Relaxed crystal structures

Mg6SbAsN2 (Fm-3m), relaxed in r2SCAN+rVV10:
{"group": "Fm-3m", "cell": {"a": 8.533}, "sites": [["Mg", "24d", 0, 0.25, 0.25], ["As", "4a", 0, 0, 0], ["Sb", "4b", 0.5, 0.5, 0.5], ["N", "8c", 0.25, 0.25, 0.25]]}

BeB12N2 (R-3m), relaxed in r2SCAN+rVV10:
{"group": "R-3m", "cell": {"a": 5.467, "c": 12.468}, "sites": [["B", "18h", 0.1092, 0.8908, 0.8874], ["B", "18h", 0.1737, 0.8263, 0.0235], ["N", "6c", 0, 0, 0.3765], ["Be", "3b", 0, 0, 0.5]]}

Mg6SbAsN2 (P4/mmm), relaxed in r2SCAN+rVV10:
{"group": "P4/mmm", "cell": {"a": 4.265, "c": 8.534}, "sites": [["Sb", "1a", 0, 0, 0], ["As", "1b", 0, 0, 0.5], ["Mg", "1c", 0.5, 0.5, 0], ["Mg", "1d", 0.5, 0.5, 0.5], ["Mg", "4i", 0, 0.5, 0.2579], ["N", "2h", 0.5, 0.5, 0.2551]]}

Mg12Sb3AsN4 (P4/mmm), relaxed in r2SCAN+rVV10:
{"group": "P4/mmm", "cell": {"a": 4.299, "c": 17.208}, "sites": [["As", "1a", 0, 0, 0], ["Sb", "2g", 0, 0, 0.2467], ["Sb", "1b", 0, 0, 0.5], ["Mg", "1c", 0.5, 0.5, 0], ["Mg", "2h", 0.5, 0.5, 0.2471], ["Mg", "1d", 0.5, 0.5, 0.5], ["Mg", "4i", 0, 0.5, 0.1196], ["Mg", "4i", 0, 0.5, 0.3734], ["N", "2h", 0.5, 0.5, 0.1211], ["N", "2h", 0.5, 0.5, 0.3735]]}

Mg9Sb2AsN3 (Cmmm), relaxed in r2SCAN+rVV10:
{"group": "Cmmm", "cell": {"a": 6.069, "b": 18.19, "c": 4.288}, "sites": [["As", "2a", 0, 0, 0], ["Sb", "4i", 0, 0.3336, 0], ["Mg", "2b", 0.5, 0, 0], ["Mg", "4i", 0, 0.1628, 0], ["Mg", "8q", 0.2464, 0.0816, 0.5], ["Mg", "4f", 0.25, 0.25, 0.5], ["N", "2c", 0.5, 0, 0.5], ["N", "4j", 0, 0.1648, 0.5]]}

Mg6SbAsN2 (Pmma), relaxed in r2SCAN+rVV10:
{"group": "Pmma", "cell": {"a": 6.038, "b": 4.267, "c": 12.055}, "sites": [["As", "2e", 0.25, 0, 0.1228], ["Sb", "2e", 0.25, 0, 0.627], ["Mg", "2e", 0.25, 0, 0.3689], ["Mg", "2e", 0.25, 0, 0.8813], ["Mg", "2b", 0, 0.5, 0], ["Mg", "2d", 0, 0.5, 0.5], ["Mg", "4j", 0.0036, 0.5, 0.2456], ["N", "2f", 0.25, 0.5, 0.3716], ["N", "2f", 0.25, 0.5, 0.8781]]}

Mg9Sb2AsN3 (P4/mmm), relaxed in r2SCAN+rVV10:
{"group": "P4/mmm", "cell": {"a": 4.288, "c": 12.873}, "sites": [["As", "1a", 0, 0, 0], ["Sb", "2g", 0, 0, 0.3303], ["Mg", "1c", 0.5, 0.5, 0], ["Mg", "2h", 0.5, 0.5, 0.3308], ["Mg", "4i", 0, 0.5, 0.16], ["Mg", "2e", 0, 0.5, 0.5], ["N", "2h", 0.5, 0.5, 0.162], ["N", "1d", 0.5, 0.5, 0.5]]}

Mg9Sb2AsN3 (P-3m1), relaxed in r2SCAN+rVV10:
{"group": "P-3m1", "cell": {"a": 6.068, "c": 7.424}, "sites": [["As", "1a", 0, 0, 0], ["Sb", "2d", "1/3", "2/3", 0.333], ["Mg", "3e", 0.5, 0, 0], ["Mg", "6i", 0.8353, 0.1647, 0.3284], ["N", "1b", 0, 0, 0.5], ["N", "2d", "1/3", "2/3", 0.8353]]}
